Relaxed surfaces of CdCoS2 (Pna21)

Miller indices refer to the conventional cell with roughly a = 6.7 Å, b = 7.9 Å, c = 6.4 Å. A slab's termination, or an adsorbate's site, needn't be the most stable one. Unless it was free, the lattice is the bulk crystal's, which may come from another functional.

A (100) slab with CO added as an adsorbate (1 C, 8 Cd, 8 Co, 1 O and 16 S atoms), relaxed in r2SCAN+rVV10 with the first 16 atoms held:
34
Lattice="6.4188 0 0 0 7.8598 0 0 0 25.8175" pbc="T T F"
S 5.811 5.036 5.791
S 5.543 0.807 5.976
Cd 3.497 4.934 6.498
Co 3.477 0.934 6.603
Co 6.34 6.854 7.047
S 2.217 7.004 7.047
Cd 6.324 2.94 7.069
S 2.469 2.799 7.335
S 5.687 6.753 9.247
Cd 3.148 6.927 9.443
Co 3.151 2.957 9.506
S 5.425 3.106 9.486
S 2.206 4.795 10.435
Co 6.348 4.936 10.449
Cd 6.345 0.988 10.522
S 2.466 1.152 10.704
S 5.675 5.088 12.613
Cd 3.138 4.917 12.793
S 5.42 0.865 12.891
Co 3.143 1.002 12.863
Co 6.363 6.885 13.819
S 2.214 7.034 13.82
Cd 6.355 3.013 13.879
S 2.473 2.818 14.053
S 5.681 6.73 15.98
Co 3.102 2.941 16.248
Cd 3.098 6.88 16.236
S 5.404 3.12 16.253
Cd 0.25 1.037 16.792
Co 0.038 4.933 17.125
S 2.24 4.742 17.275
S 2.568 1.122 17.509
C 5.842 5.106 18.863
O 5.517 5.191 19.947

A (100) slab with CO added as an adsorbate (1 C, 8 Cd, 8 Co, 1 O and 16 S atoms), relaxed in r2SCAN+rVV10 with the first 16 atoms held:
34
Lattice="6.4188 0 0 0 7.8598 0 0 0 25.8175" pbc="T T F"
S 5.811 5.036 5.791
S 5.543 0.807 5.976
Cd 3.497 4.934 6.498
Co 3.477 0.934 6.603
Co 6.34 6.854 7.047
S 2.217 7.004 7.047
Cd 6.324 2.94 7.069
S 2.469 2.799 7.335
S 5.687 6.753 9.247
Cd 3.148 6.927 9.443
Co 3.151 2.957 9.506
S 5.425 3.106 9.486
S 2.206 4.795 10.435
Co 6.348 4.936 10.449
Cd 6.345 0.988 10.522
S 2.466 1.152 10.704
S 5.682 5.074 12.617
Cd 3.144 4.917 12.791
S 5.412 0.862 12.88
Co 3.137 1.009 12.869
Co 6.356 6.887 13.814
S 2.212 7.035 13.822
Cd 6.363 2.981 13.883
S 2.48 2.827 14.074
S 5.668 6.74 15.98
Cd 3.095 6.877 16.227
Co 3.118 2.934 16.275
S 5.419 3.082 16.267
Co 0.264 4.872 16.688
Cd 0.185 0.991 17.02
S 2.317 4.749 17.357
S 2.581 1.109 17.522
C 5.418 0.844 19.258
O 5.04 0.867 20.316

A (100) slab (8 Cd, 8 Co and 16 S atoms), relaxed in r2SCAN+rVV10 with the first 16 atoms held:
32
Lattice="6.4188 0 0 0 7.8598 0 0 0 25.8175" pbc="T T F"
S 5.811 5.036 5.791
S 5.543 0.807 5.976
Cd 3.497 4.934 6.498
Co 3.477 0.934 6.603
Co 6.34 6.854 7.047
S 2.217 7.004 7.047
Cd 6.324 2.94 7.069
S 2.469 2.799 7.335
S 5.687 6.753 9.247
Cd 3.148 6.927 9.443
Co 3.151 2.957 9.506
S 5.425 3.106 9.486
S 2.206 4.795 10.435
Co 6.348 4.936 10.449
Cd 6.345 0.988 10.522
S 2.466 1.152 10.704
S 5.676 5.081 12.614
Cd 3.137 4.919 12.795
S 5.415 0.862 12.88
Co 3.138 1.006 12.87
Co 6.363 6.886 13.814
S 2.217 7.035 13.834
Cd 6.357 2.993 13.87
S 2.478 2.824 14.071
S 5.681 6.736 15.984
Co 3.133 2.925 16.27
S 5.429 3.083 16.268
Cd 3.117 6.871 16.252
Co 0.272 4.871 16.713
Cd 0.294 1.015 16.814
S 2.337 4.737 17.343
S 2.605 1.109 17.527

A (100) slab (8 Cd, 8 Co and 16 S atoms), relaxed in HSE06+D4 with the first 16 atoms held:
32
Lattice="6.4188 0 0 0 7.8598 0 0 0 25.8175" pbc="T T F"
S 5.811 5.036 5.791
S 5.543 0.807 5.976
Cd 3.497 4.934 6.498
Co 3.477 0.934 6.603
Co 6.34 6.854 7.047
S 2.217 7.004 7.047
Cd 6.324 2.94 7.069
S 2.469 2.799 7.335
S 5.687 6.753 9.247
Cd 3.148 6.927 9.443
Co 3.151 2.957 9.506
S 5.425 3.106 9.486
S 2.206 4.795 10.435
Co 6.348 4.936 10.449
Cd 6.345 0.988 10.522
S 2.466 1.152 10.704
S 5.651 5.061 12.648
Cd 3.127 4.919 12.791
S 5.449 0.889 12.878
Co 3.142 1.011 12.905
Cd 6.363 2.998 13.885
Co 6.367 6.886 13.852
S 2.251 7.001 13.891
S 2.459 2.864 14.096
S 5.674 6.783 16.061
Co 3.127 2.953 16.334
S 5.467 3.075 16.274
Cd 3.116 6.877 16.31
Cd 0.294 1.03 16.909
Co 0.206 4.91 16.929
S 2.351 4.793 17.457
S 2.601 1.101 17.589

A (100) slab with CO added as an adsorbate (1 C, 8 Cd, 8 Co, 1 O and 16 S atoms), relaxed in HSE06+D4 with the first 16 atoms held:
34
Lattice="6.4188 0 0 0 7.8598 0 0 0 25.8175" pbc="T T F"
S 5.811 5.036 5.791
S 5.543 0.807 5.976
Cd 3.497 4.934 6.498
Co 3.477 0.934 6.603
Co 6.34 6.854 7.047
S 2.217 7.004 7.047
Cd 6.324 2.94 7.069
S 2.469 2.799 7.335
S 5.687 6.753 9.247
Cd 3.148 6.927 9.443
Co 3.151 2.957 9.506
S 5.425 3.106 9.486
S 2.206 4.795 10.435
Co 6.348 4.936 10.449
Cd 6.345 0.988 10.522
S 2.466 1.152 10.704
S 5.65 5.079 12.645
Cd 3.127 4.931 12.789
S 5.459 0.908 12.888
Co 3.151 1.025 12.901
Cd 6.366 3.031 13.894
Co 6.369 6.896 13.858
S 2.253 7.016 13.883
S 2.461 2.874 14.09
S 5.674 6.789 16.062
Co 3.112 2.979 16.329
S 5.457 3.12 16.271
Cd 3.105 6.904 16.296
Cd 0.268 1.058 16.873
Co 0.07 4.955 17.178
S 2.297 4.819 17.422
S 2.571 1.123 17.588
C 5.754 5.088 19.004
O 5.395 5.142 20.064
